Relaxed point defects in CdSnO3 (R-3)

Each is one defect in a periodic cell, named by the atoms that it adds and removes. Nearby atoms may have rearranged, and its site needn't be the most stable one. Unless it was free, the lattice is the bulk crystal's, which may come from another functional.

One Cd vacancy (Cd15O48Sn16), relaxed in r2SCAN:
79
Lattice="5.4758 9.4843 0 0 -18.9686 0 0 6.3229 -10.0143" pbc="T T T"
Sn 0.014 -0.009 -9.857
Sn 0.072 -9.521 -9.816
Sn 2.734 4.729 -9.84
Sn 2.804 -4.872 -9.654
O 1.206 -10.885 -8.905
O 0.698 -7.823 -8.866
O 3.886 -6.407 -8.926
O 1.2 -1.426 -8.893
O 0.773 1.617 -8.94
O 3.847 3.272 -8.884
O 0.982 4.376 -8.935
O 3.479 6.389 -8.907
O 3.742 9.208 -8.892
O 0.934 -5.009 -8.824
O 3.729 -0.325 -8.849
Cd 2.73 -8.023 -7.958
O 3.561 -3.673 -8.014
Cd 0.003 -3.111 -7.998
Cd 2.743 1.556 -7.975
Cd 0.021 3.295 -7.169
Cd 5.41 3.199 -7.051
Cd 2.544 7.815 -7.097
Cd 2.853 -1.591 -6.998
O 4.073 -4.373 -6.808
O 1.961 -6.418 -6.161
O 1.492 -3.207 -6.179
O 4.393 11.016 -6.152
O 1.808 -9.216 -6.113
O 4.822 -1.544 -6.06
O 1.792 0.213 -6.142
O 4.344 1.481 -6.125
O 1.981 3.058 -6.136
O 4.464 4.999 -6.128
O 1.583 6.118 -6.133
O 4.642 7.856 -6.135
Sn 2.59 -4.69 -5.302
Sn 2.68 4.728 -5.166
Sn 5.435 9.509 -5.213
Sn 0.017 -9.38 -5.124
Sn 0.065 -12.488 -4.848
Sn 2.756 -7.848 -4.827
Sn 2.697 1.576 -4.807
Sn 5.372 6.375 -4.823
O 3.692 -3.382 -4.104
O 3.459 -6.113 -3.974
O 0.995 -14.049 -3.894
O 1.068 -4.542 -3.894
O 0.635 -1.463 -3.855
O 0.743 -10.891 -3.771
O 3.832 -9.271 -3.822
O 0.988 -8.095 -3.786
O 3.852 0.2 -3.81
O 0.918 1.323 -3.845
O 3.361 3.263 -3.837
O 3.619 6.078 -3.808
Cd 0.012 -15.809 -2.998
Cd 2.733 -1.561 -3.04
Cd 5.432 3.201 -3.029
Cd 2.801 -11.029 -2.899
Cd 2.793 -4.7 -2.128
Cd 0.037 -0.024 -1.982
Cd 2.733 4.766 -1.982
Cd 0.071 -9.521 -1.939
O 1.841 -2.91 -1.276
O 4.555 -7.67 -1.157
O 1.641 -6.416 -1.238
O 4.394 -1.762 -1.17
O 2.099 -0.11 -1.19
O 4.592 1.792 -1.163
O 1.657 3.005 -1.21
O 4.821 4.623 -1.212
O 1.816 -12.377 -1.109
O 4.793 -4.872 -1.142
O 4.372 7.757 -1.075
O 2.2 -9.582 -0.825
Sn 2.746 -7.743 -0.268
Sn 0.074 -3.204 -0.251
Sn 0.007 -12.669 -0.181
Sn 2.768 1.564 -0.21
